Relaxed structures from a DFT study of the Si vacancy at the Si core of the Frank partial of vacancy type in SiC (P63mc)

They can include metastable forms and reference structures, such as a clean host or a free molecule. Learned potentials proposed many of the starting structures, and made any amorphous part.

The defect in the perfect supercell (C384Si383, charge +2), relaxed in r2SCAN:
767
Lattice="15.992 -20.1532 0 15.992 20.1532 0 0 0 12.3107" pbc="T T T"
C 21.319 -13.235 0
C 8.885 -10.702 0
Si 10.662 -10.08 -0.001
C 10.662 -8.192 0.001
Si 7.108 -7.559 0.003
Si 12.439 -7.561 0
C 7.104 -5.661 0.006
C 12.438 -5.666 0.001
Si 5.33 -5.04 0.008
Si 10.662 -5.041 0.003
Si 15.993 -5.042 -0.001
C 10.659 -3.152 0.004
C 15.992 -3.153 0
C 5.321 -3.147 0.013
Si 3.551 -2.524 0.012
Si 8.884 -2.522 0.007
Si 14.216 -2.521 0.001
C 3.494 -0.632 0.033
C 8.877 -0.627 0.007
C 14.214 -0.626 0.002
Si 5.321 0.001 0.019
Si 10.661 -0.002 0.004
Si 15.992 -0.002 0
C 5.317 1.88 0.004
C 10.657 1.886 0.003
C 15.991 1.887 0
Si 7.107 2.518 0.004
Si 12.437 2.518 0.002
C 7.101 4.409 0.002
C 12.436 4.414 0.001
C 17.768 4.414 -0.001
Si 5.328 5.033 0
Si 10.661 5.038 0.001
Si 15.991 5.037 0
C 10.661 6.927 0.001
C 15.991 6.928 0.001
C 21.322 6.927 -0.001
Si 8.885 7.557 0
Si 14.215 7.558 0.001
Si 19.544 7.557 0.001
C 8.885 9.452 -0.001
C 14.216 9.456 0.002
C 19.545 9.454 0.003
Si 10.662 10.077 0
Si 15.992 10.076 0.003
Si 21.322 10.076 0.002
C 10.664 11.969 0
C 15.994 11.972 0.007
C 21.321 11.969 0.004
Si 12.439 12.599 0.002
Si 17.771 12.594 0.007
C 12.444 14.502 0.001
C 17.772 14.501 0.014
Si 16.003 15.111 0.023
C 16.016 17.044 0.047
Si 15.091 -17.701 1.502
C 15.113 -15.797 1.512
Si 13.329 -15.132 1.526
Si 18.648 -15.136 1.533
C 13.332 -13.244 1.531
C 18.652 -13.249 1.531
Si 11.551 -12.602 1.534
Si 16.879 -12.606 1.532
C 11.552 -10.708 1.537
C 16.88 -10.713 1.534
C 22.211 -10.705 1.537
Si 7.996 -10.079 1.539
Si 13.328 -10.082 1.536
Si 18.657 -10.083 1.535
C 7.996 -8.19 1.541
C 13.327 -8.194 1.538
C 18.657 -8.195 1.536
C 23.989 -8.189 1.537
Si 9.774 -7.56 1.54
Si 15.104 -7.562 1.537
Si 20.434 -7.561 1.537
Si 25.765 -7.557 1.538
C 9.772 -5.665 1.541
C 15.104 -5.667 1.538
C 20.435 -5.666 1.536
C 25.769 -5.66 1.536
Si 7.998 -5.042 1.544
Si 13.327 -5.042 1.539
Si 18.657 -5.042 1.537
Si 23.988 -5.04 1.536
C 7.993 -3.152 1.546
C 13.326 -3.153 1.54
C 18.659 -3.153 1.537
C 23.994 -3.15 1.533
C 29.344 -3.112 1.517
Si 11.55 -2.521 1.542
Si 16.881 -2.522 1.538
Si 22.213 -2.521 1.535
Si 27.553 -2.513 1.526
C 11.546 -0.626 1.543
C 16.881 -0.626 1.539
C 22.218 -0.626 1.534
C 27.6 -0.618 1.504
Si 7.996 -0.002 1.546
Si 13.326 -0.002 1.541
Si 18.658 -0.002 1.537
Si 23.992 0 1.531
Si 29.376 0.033 1.502
C 2.626 1.848 1.54
C 7.989 1.885 1.543
C 13.324 1.887 1.54
C 18.657 1.887 1.537
C 23.99 1.888 1.531
C 29.311 1.892 1.524
Si 4.442 2.506 1.54
Si 9.773 2.518 1.542
Si 15.103 2.518 1.539
Si 20.432 2.518 1.535
Si 25.76 2.522 1.529
C 4.429 4.395 1.537
C 9.769 4.413 1.54
C 15.102 4.414 1.539
C 20.433 4.413 1.536
C 25.764 4.413 1.531
Si 7.995 5.037 1.54
Si 13.326 5.037 1.54
Si 18.655 5.037 1.538
Si 23.984 5.039 1.534
C 7.995 6.924 1.538
C 13.326 6.928 1.54
C 18.656 6.927 1.539
C 23.988 6.926 1.536
Si 6.219 7.554 1.537
Si 11.55 7.558 1.54
Si 16.879 7.557 1.54
Si 22.209 7.557 1.538
C 11.551 9.455 1.539
C 16.88 9.455 1.542
C 22.211 9.453 1.54
Si 7.997 10.075 1.538
Si 13.327 10.077 1.54
Si 18.657 10.073 1.542
C 13.329 11.971 1.54
C 18.658 11.968 1.545
Si 15.104 12.594 1.545
Si 20.436 12.591 1.545
C 20.436 14.494 1.55
Si 13.333 15.127 1.531
C 2.68 -3.14 1.567
Si 6.221 -2.524 1.551
C 6.206 -0.628 1.551
Si 2.701 -0.016 1.603
C 15.109 14.502 1.55
Si 18.662 15.096 1.556
Si 16.909 17.576 1.596
C 16.012 -18.307 3.04
C 30.26 -0.631 3.034
Si 17.773 -17.638 3.084
C 17.769 -15.757 3.077
Si 15.993 -15.135 3.061
C 10.662 -13.23 3.072
C 15.989 -13.248 3.066
C 21.319 -13.235 3.074
Si 14.215 -12.603 3.07
Si 19.544 -12.605 3.071
C 8.885 -10.703 3.077
C 14.216 -10.711 3.074
C 19.544 -10.711 3.073
Si 10.662 -10.081 3.076
Si 15.992 -10.083 3.073
Si 21.322 -10.081 3.075
C 10.662 -8.192 3.078
C 15.992 -8.196 3.075
C 21.323 -8.193 3.075
Si 7.11 -7.562 3.082
Si 12.439 -7.561 3.077
Si 17.769 -7.562 3.075
Si 23.1 -7.56 3.076
C 7.109 -5.666 3.084
C 12.438 -5.666 3.078
C 17.77 -5.667 3.076
C 23.102 -5.664 3.075
Si 5.338 -5.047 3.091
Si 10.663 -5.042 3.08
Si 15.992 -5.042 3.077
Si 21.323 -5.041 3.075
Si 26.656 -5.036 3.072
C 5.338 -3.156 3.094
C 10.66 -3.153 3.082
C 15.992 -3.153 3.077
C 21.326 -3.152 3.074
C 26.667 -3.144 3.065
Si 3.575 -2.536 3.116
Si 8.886 -2.522 3.085
Si 14.215 -2.522 3.079
Si 19.547 -2.521 3.075
Si 24.882 -2.519 3.068
C 3.556 -0.642 3.119
C 8.878 -0.627 3.085
C 14.213 -0.626 3.08
C 19.549 -0.626 3.075
C 24.899 -0.624 3.062
Si 0.037 -0.021 3.13
Si 5.346 -0.001 3.095
Si 10.661 -0.002 3.082
Si 15.992 -0.002 3.078
Si 21.325 -0.002 3.073
Si 26.676 0.002 3.056
C 5.321 1.881 3.081
C 10.657 1.886 3.08
C 15.991 1.887 3.078
C 21.323 1.887 3.073
C 26.658 1.887 3.064
Si 7.109 2.519 3.081
Si 12.438 2.518 3.079
Si 17.768 2.518 3.076
Si 23.097 2.519 3.071
Si 28.423 2.523 3.067
C 7.102 4.41 3.078
C 12.436 4.414 3.079
C 17.768 4.414 3.077
C 23.099 4.413 3.072
C 28.432 4.409 3.066
Si 5.328 5.033 3.078
Si 10.661 5.038 3.079
Si 15.991 5.037 3.078
Si 21.32 5.037 3.075
Si 26.65 5.039 3.069
C 10.66 6.927 3.078
C 15.991 6.928 3.079
C 21.322 6.926 3.077
Si 8.885 7.557 3.077
Si 14.214 7.557 3.079
Si 19.544 7.556 3.078
Si 24.875 7.557 3.075
C 8.885 9.452 3.077
C 14.215 9.455 3.079
C 19.545 9.453 3.081
Si 10.662 10.077 3.078
Si 15.992 10.074 3.081
Si 21.323 10.073 3.08
C 10.665 11.969 3.077
C 15.993 11.969 3.083
C 21.323 11.965 3.083
Si 12.44 12.6 3.076
Si 17.771 12.588 3.087
C 12.447 14.505 3.071
C 17.773 14.49 3.092
Si 16 15.096 3.092
C 16.002 17.013 3.108
Si 14.219 17.63 3.074
Si 15.101 -17.646 4.602
C 15.107 -15.758 4.599
Si 13.326 -15.118 4.604
Si 18.66 -15.117 4.615
C 13.328 -13.235 4.609
C 18.655 -13.235 4.611
Si 11.549 -12.598 4.612
Si 16.879 -12.604 4.607
C 11.55 -10.705 4.615
C 16.879 -10.711 4.611
C 22.211 -10.705 4.614
Si 7.996 -10.079 4.617
Si 13.327 -10.081 4.613
Si 18.657 -10.083 4.612
C 7.996 -8.191 4.62
C 13.327 -8.193 4.615
C 18.658 -8.195 4.614
C 23.99 -8.189 4.615
Si 9.775 -7.561 4.618
Si 15.104 -7.561 4.614
Si 20.435 -7.561 4.614
Si 25.766 -7.557 4.615
C 9.774 -5.666 4.62
C 15.104 -5.667 4.616
C 20.436 -5.666 4.614
C 25.771 -5.659 4.612
Si 8 -5.043 4.623
Si 13.327 -5.042 4.617
Si 18.658 -5.042 4.614
Si 23.99 -5.04 4.612
C 2.673 -3.159 4.64
C 7.997 -3.153 4.626
C 13.325 -3.153 4.618
C 18.659 -3.153 4.614
C 23.996 -3.15 4.609
C 29.328 -3.145 4.61
Si 6.227 -2.525 4.633
Si 11.55 -2.521 4.621
Si 16.881 -2.522 4.616
Si 22.214 -2.521 4.611
Si 27.546 -2.521 4.607
C 0.913 -0.642 4.645
C 6.216 -0.628 4.633
C 11.545 -0.626 4.622
C 16.881 -0.626 4.616
C 22.22 -0.626 4.609
C 27.564 -0.625 4.595
Si 7.999 -0.001 4.626
Si 13.326 -0.002 4.619
Si 18.659 -0.002 4.614
Si 23.995 -0.001 4.604
Si 29.333 0.002 4.6
C 2.666 1.881 4.62
C 7.991 1.886 4.62
C 13.324 1.887 4.618
C 18.657 1.887 4.614
C 23.991 1.886 4.607
C 29.325 1.881 4.597
Si 4.446 2.52 4.624
Si 9.773 2.519 4.619
Si 15.102 2.518 4.617
Si 20.433 2.518 4.612
Si 25.761 2.52 4.604
C 4.44 4.409 4.618
C 9.77 4.413 4.617
C 15.102 4.414 4.617
C 20.433 4.413 4.614
C 25.766 4.412 4.607
Si 7.996 5.038 4.617
Si 13.325 5.037 4.618
Si 18.655 5.037 4.615
Si 23.985 5.038 4.61
C 7.994 6.925 4.616
C 13.326 6.928 4.618
C 18.657 6.927 4.617
C 23.988 6.925 4.613
Si 6.219 7.555 4.614
Si 11.549 7.558 4.617
Si 16.879 7.557 4.618
Si 22.21 7.556 4.616
C 11.55 9.455 4.617
C 16.88 9.455 4.62
C 22.211 9.452 4.618
Si 7.996 10.075 4.615
Si 13.326 10.077 4.617
Si 18.657 10.072 4.621
C 13.328 11.971 4.617
C 18.658 11.965 4.624
Si 15.104 12.593 4.623
Si 20.437 12.59 4.624
C 15.108 14.497 4.628
C 20.438 14.487 4.627
Si 13.329 15.114 4.617
Si 18.666 15.102 4.635
Si 2.684 0.001 4.657
Si 16.898 17.618 4.655
C 15.995 -18.271 6.141
Si 15.994 -15.117 6.143
C 10.661 -13.229 6.15
C 15.99 -13.235 6.146
Si 14.214 -12.597 6.148
C 26.66 -3.148 6.147
Si 24.878 -2.52 6.148
C 24.886 -0.625 6.143
C 30.215 -0.626 6.139
Si 21.327 -0.002 6.15
Si 26.656 0.001 6.138
C 26.656 1.887 6.141
Si 23.097 2.518 6.147
Si 28.425 2.523 6.138
C 23.1 4.412 6.149
C 28.431 4.411 6.142
Si 26.65 5.039 6.145
Si 15.987 -20.15 6.171
Si 17.772 -17.63 6.154
C 17.768 -15.744 6.152
C 21.321 -13.23 6.154
Si 19.546 -12.598 6.151
C 8.884 -10.702 6.156
C 14.215 -10.706 6.152
C 19.545 -10.706 6.152
Si 10.661 -10.079 6.154
Si 15.992 -10.082 6.151
Si 21.323 -10.079 6.153
C 10.661 -8.191 6.156
C 15.993 -8.195 6.153
C 21.324 -8.192 6.153
Si 7.109 -7.561 6.16
Si 12.439 -7.56 6.155
Si 17.77 -7.562 6.153
Si 23.101 -7.559 6.153
C 7.108 -5.665 6.162
C 12.438 -5.666 6.156
C 17.77 -5.667 6.153
C 23.104 -5.663 6.152
Si 5.335 -5.044 6.166
Si 10.662 -5.042 6.159
Si 15.993 -5.042 6.154
Si 21.324 -5.041 6.152
Si 26.655 -5.039 6.152
C 5.332 -3.153 6.17
C 10.659 -3.152 6.161
C 15.992 -3.153 6.155
C 21.328 -3.152 6.151
Si 3.562 -2.526 6.18
Si 8.886 -2.522 6.165
Si 14.215 -2.522 6.157
Si 19.548 -2.521 6.153
C 3.556 -0.629 6.186
C 8.876 -0.626 6.167
C 14.213 -0.626 6.158
C 19.551 -0.626 6.152
Si 5.335 0 6.174
Si 10.659 -0.002 6.162
Si 15.992 -0.002 6.156
C 5.328 1.885 6.161
C 10.657 1.887 6.159
C 15.991 1.887 6.155
C 21.324 1.886 6.15
Si 7.109 2.52 6.16
Si 12.437 2.518 6.157
Si 17.768 2.518 6.154
C 7.105 4.412 6.157
C 12.436 4.414 6.156
C 17.767 4.414 6.154
Si 5.333 5.038 6.156
Si 10.661 5.038 6.157
Si 15.99 5.037 6.156
Si 21.32 5.037 6.152
C 10.66 6.927 6.156
C 15.991 6.928 6.157
C 21.322 6.926 6.154
Si 8.884 7.557 6.155
Si 14.214 7.558 6.157
Si 19.545 7.556 6.156
Si 24.874 7.557 6.152
C 8.884 9.452 6.155
C 14.214 9.456 6.157
C 19.545 9.453 6.159
Si 10.661 10.076 6.155
Si 15.991 10.075 6.159
Si 21.323 10.073 6.159
C 10.663 11.968 6.155
C 15.992 11.97 6.162
C 21.323 11.964 6.162
Si 12.438 12.597 6.157
Si 17.77 12.591 6.164
C 12.443 14.495 6.155
C 17.77 14.49 6.168
Si 15.996 15.109 6.171
C 15.995 17.003 6.177
Si 14.218 17.631 6.154
Si 15.093 -17.622 7.666
C 15.101 -15.74 7.681
Si 13.322 -15.11 7.681
Si 18.66 -15.114 7.689
C 13.325 -13.229 7.686
C 18.655 -13.232 7.691
Si 11.547 -12.595 7.689
Si 16.879 -12.6 7.688
C 11.549 -10.703 7.692
C 16.879 -10.709 7.69
C 22.211 -10.704 7.693
Si 7.996 -10.078 7.695
Si 13.326 -10.079 7.691
Si 18.657 -10.082 7.692
C 7.995 -8.189 7.698
C 13.327 -8.193 7.693
C 18.658 -8.194 7.692
C 23.99 -8.188 7.693
Si 9.774 -7.56 7.696
Si 15.105 -7.561 7.692
Si 20.435 -7.561 7.692
Si 25.766 -7.557 7.694
C 9.771 -5.664 7.698
C 15.104 -5.667 7.693
C 20.436 -5.666 7.691
C 25.771 -5.659 7.693
Si 7.997 -5.041 7.701
Si 13.327 -5.042 7.695
Si 18.658 -5.042 7.692
Si 23.99 -5.04 7.691
C 7.991 -3.151 7.704
C 13.326 -3.153 7.696
C 18.66 -3.153 7.692
C 2.663 -3.149 7.713
C 23.995 -3.149 7.69
C 29.321 -3.146 7.69
Si 6.218 -2.521 7.71
Si 11.55 -2.521 7.699
Si 16.881 -2.522 7.693
Si 22.214 -2.521 7.69
Si 27.54 -2.52 7.687
C 0.888 -0.625 7.722
C 6.202 -0.626 7.718
C 11.545 -0.626 7.7
C 16.882 -0.626 7.694
C 22.219 -0.626 7.69
C 27.543 -0.624 7.68
Si 2.664 0.005 7.715
Si 7.99 -0.001 7.708
Si 13.326 -0.002 7.697
Si 18.659 -0.002 7.692
Si 23.993 -0.001 7.686
Si 29.305 0.006 7.664
C 2.662 1.887 7.694
C 7.991 1.886 7.7
C 13.324 1.887 7.696
C 18.657 1.887 7.692
C 23.989 1.886 7.686
C 29.317 1.889 7.676
Si 4.444 2.522 7.697
Si 9.772 2.519 7.698
Si 15.102 2.518 7.695
Si 20.433 2.518 7.69
Si 25.759 2.521 7.68
C 4.44 4.411 7.694
C 9.77 4.413 7.696
C 15.102 4.414 7.695
C 20.434 4.413 7.691
C 25.765 4.412 7.685
Si 7.996 5.038 7.696
Si 13.325 5.038 7.695
Si 18.655 5.037 7.693
Si 23.984 5.038 7.688
C 7.994 6.925 7.695
C 13.325 6.928 7.695
C 18.656 6.927 7.695
C 23.988 6.926 7.691
Si 6.219 7.557 7.693
Si 11.549 7.558 7.695
Si 16.879 7.557 7.696
Si 22.209 7.557 7.694
C 11.55 9.455 7.695
C 16.879 9.456 7.698
C 22.211 9.453 7.697
Si 7.996 10.075 7.693
Si 13.326 10.078 7.696
Si 18.657 10.075 7.699
C 13.328 11.972 7.697
C 18.657 11.968 7.702
Si 15.104 12.598 7.702
Si 20.435 12.594 7.7
C 15.107 14.5 7.709
C 20.433 14.491 7.703
Si 13.327 15.115 7.696
Si 18.661 15.111 7.706
Si 16.884 17.631 7.716
C 15.985 -18.258 9.208
Si 17.769 -17.626 9.22
C 17.766 -15.745 9.226
Si 15.993 -15.118 9.221
C 10.66 -13.228 9.227
C 15.988 -13.237 9.228
C 21.32 -13.231 9.233
Si 14.213 -12.598 9.226
Si 19.544 -12.602 9.232
C 8.884 -10.702 9.233
C 14.215 -10.707 9.23
C 19.544 -10.709 9.232
Si 10.661 -10.079 9.232
Si 15.992 -10.081 9.23
Si 21.322 -10.081 9.232
C 10.661 -8.191 9.234
C 15.993 -8.195 9.231
C 21.323 -8.192 9.231
Si 7.107 -7.558 9.237
Si 12.439 -7.56 9.233
Si 17.77 -7.561 9.231
Si 23.1 -7.559 9.231
C 7.103 -5.661 9.24
C 12.438 -5.666 9.234
C 17.77 -5.667 9.231
C 23.103 -5.663 9.23
Si 5.328 -5.038 9.241
Si 10.662 -5.041 9.236
Si 15.993 -5.042 9.232
Si 21.323 -5.041 9.23
Si 26.655 -5.038 9.233
C 10.658 -3.152 9.238
C 15.993 -3.153 9.233
C 21.327 -3.152 9.229
C 5.318 -3.145 9.248
C 26.664 -3.145 9.232
Si 8.883 -2.521 9.242
Si 14.216 -2.521 9.235
Si 19.547 -2.521 9.231
Si 24.879 -2.52 9.23
C 8.875 -0.626 9.245
C 14.214 -0.626 9.235
C 19.549 -0.626 9.231
C 24.888 -0.625 9.229
C 30.196 -0.616 9.205
Si 10.659 -0.002 9.239
Si 15.992 -0.002 9.233
Si 21.325 -0.002 9.229
Si 26.656 0.004 9.219
Si 31.94 0.031 9.208
C 5.322 1.886 9.239
C 10.657 1.887 9.237
C 15.991 1.887 9.233
C 21.324 1.887 9.228
C 26.651 1.888 9.22
Si 7.106 2.518 9.237
Si 12.437 2.518 9.235
Si 17.768 2.518 9.231
Si 23.097 2.519 9.226
Si 28.413 2.531 9.206
C 7.103 4.411 9.235
C 12.436 4.414 9.234
C 17.768 4.414 9.232
C 23.099 4.413 9.227
C 28.428 4.416 9.22
Si 5.33 5.038 9.233
Si 10.66 5.038 9.235
Si 15.991 5.037 9.233
Si 21.32 5.037 9.23
Si 26.646 5.042 9.223
C 10.66 6.927 9.234
C 15.991 6.928 9.235
C 21.322 6.926 9.232
Si 8.884 7.557 9.233
Si 14.214 7.558 9.234
Si 19.544 7.557 9.234
Si 24.873 7.558 9.23
C 8.885 9.453 9.233
C 14.215 9.457 9.235
C 19.545 9.454 9.237
Si 10.662 10.077 9.233
Si 15.991 10.077 9.237
Si 21.322 10.076 9.236
C 10.664 11.969 9.233
C 15.992 11.973 9.241
C 21.321 11.968 9.24
Si 12.44 12.6 9.236
Si 17.769 12.597 9.241
C 12.446 14.502 9.239
C 17.767 14.5 9.245
Si 15.996 15.124 9.248
Si 14.209 17.639 9.222
Si 3.543 -2.514 9.251
C 3.502 -0.62 9.279
Si 5.309 0.001 9.257
C 15.99 17.03 9.261
Si 15.072 -17.638 10.715
Si 29.314 0.031 10.713
C 29.306 1.896 10.748
C 15.104 -15.761 10.768
Si 13.318 -15.117 10.762
Si 18.651 -15.132 10.771
C 13.328 -13.236 10.765
C 18.652 -13.245 10.773
Si 11.547 -12.598 10.767
Si 16.879 -12.603 10.767
C 11.551 -10.705 10.77
C 16.88 -10.711 10.769
C 22.211 -10.705 10.771
Si 7.996 -10.078 10.773
Si 13.327 -10.081 10.769
Si 18.657 -10.082 10.77
C 7.995 -8.188 10.775
C 13.327 -8.193 10.771
C 18.658 -8.195 10.77
C 23.989 -8.189 10.771
Si 9.774 -7.56 10.774
Si 15.104 -7.561 10.77
Si 20.434 -7.561 10.77
Si 25.765 -7.557 10.771
C 9.771 -5.664 10.775
C 15.104 -5.667 10.771
C 20.436 -5.666 10.769
C 25.769 -5.66 10.771
Si 7.996 -5.041 10.777
Si 13.327 -5.042 10.773
Si 18.658 -5.042 10.77
Si 23.988 -5.04 10.769
C 13.326 -3.153 10.774
C 18.659 -3.153 10.77
C 23.994 -3.15 10.768
C 2.635 -3.113 10.791
C 7.989 -3.15 10.78
C 29.339 -3.122 10.779
Si 6.215 -2.522 10.783
Si 11.55 -2.521 10.776
Si 16.881 -2.522 10.771
Si 22.212 -2.521 10.768
Si 27.548 -2.519 10.771
C 6.195 -0.627 10.791
C 11.546 -0.626 10.777
C 16.881 -0.626 10.772
C 22.218 -0.626 10.768
C 27.565 -0.622 10.773
Si 2.609 0.032 10.815
Si 7.989 -0.001 10.783
Si 13.326 -0.002 10.774
Si 18.658 -0.002 10.77
Si 23.991 0 10.767
C 2.662 1.891 10.763
C 7.988 1.885 10.777
C 13.324 1.887 10.773
C 18.657 1.887 10.77
C 23.989 1.887 10.765
Si 4.444 2.522 10.772
Si 9.771 2.518 10.775
Si 15.103 2.518 10.772
Si 20.433 2.518 10.768
Si 25.757 2.523 10.761
C 4.436 4.408 10.773
C 9.769 4.412 10.774
C 15.102 4.414 10.772
C 20.433 4.413 10.769
C 25.764 4.414 10.763
Si 7.995 5.037 10.773
Si 13.326 5.038 10.773
Si 18.655 5.037 10.771
Si 23.983 5.039 10.766
C 7.994 6.924 10.773
C 13.326 6.928 10.773
C 18.656 6.928 10.773
C 23.987 6.926 10.769
Si 6.219 7.555 10.772
Si 11.55 7.558 10.773
Si 16.879 7.557 10.773
Si 22.209 7.557 10.771
C 11.551 9.456 10.772
C 16.88 9.456 10.775
C 22.211 9.453 10.774
Si 7.996 10.075 10.771
Si 13.328 10.078 10.774
Si 18.657 10.075 10.775
C 13.33 11.974 10.775
C 18.656 11.97 10.778
Si 15.106 12.601 10.781
Si 20.431 12.599 10.777
C 15.111 14.513 10.79
C 20.424 14.504 10.781
Si 13.332 15.126 10.779
Si 18.647 15.126 10.781
Si 16.843 17.677 10.813
C 0.726 -0.511 10.938
C 31.757 0.164 11.92
C 15.958 -18.509 12.249
C 30.432 -0.51 12.249
Si 17.747 -17.701 12.286
C 17.744 -15.797 12.307
Si 15.99 -15.129 12.303
C 10.661 -13.23 12.305
C 15.99 -13.246 12.304
Si 14.215 -12.603 12.305
Si 19.544 -12.604 12.308
C 14.216 -10.711 12.307
C 19.545 -10.711 12.308
Si 15.992 -10.083 12.307
Si 21.322 -10.081 12.309
C 15.992 -8.196 12.309
C 21.323 -8.193 12.309
Si 17.769 -7.562 12.309
Si 23.099 -7.56 12.309
C 17.77 -5.667 12.309
C 23.102 -5.664 12.308
Si 21.323 -5.041 12.308
Si 26.653 -5.038 12.309
C 21.326 -3.152 12.307
C 26.663 -3.146 12.306
Si 19.547 -2.521 12.309
Si 24.879 -2.52 12.306
C 19.549 -0.626 12.309
C 24.89 -0.624 12.304
Si 21.324 -0.002 12.307
Si 26.66 0.006 12.302
C 21.323 1.887 12.306
C 26.652 1.889 12.299
Si 17.768 2.518 12.309
Si 23.096 2.52 12.304
Si 28.415 2.527 12.295
C 23.099 4.413 12.305
C 28.426 4.41 12.299
Si 21.32 5.037 12.308
Si 26.646 5.04 12.302
Si 24.874 7.557 12.308
Si 14.264 17.677 12.293
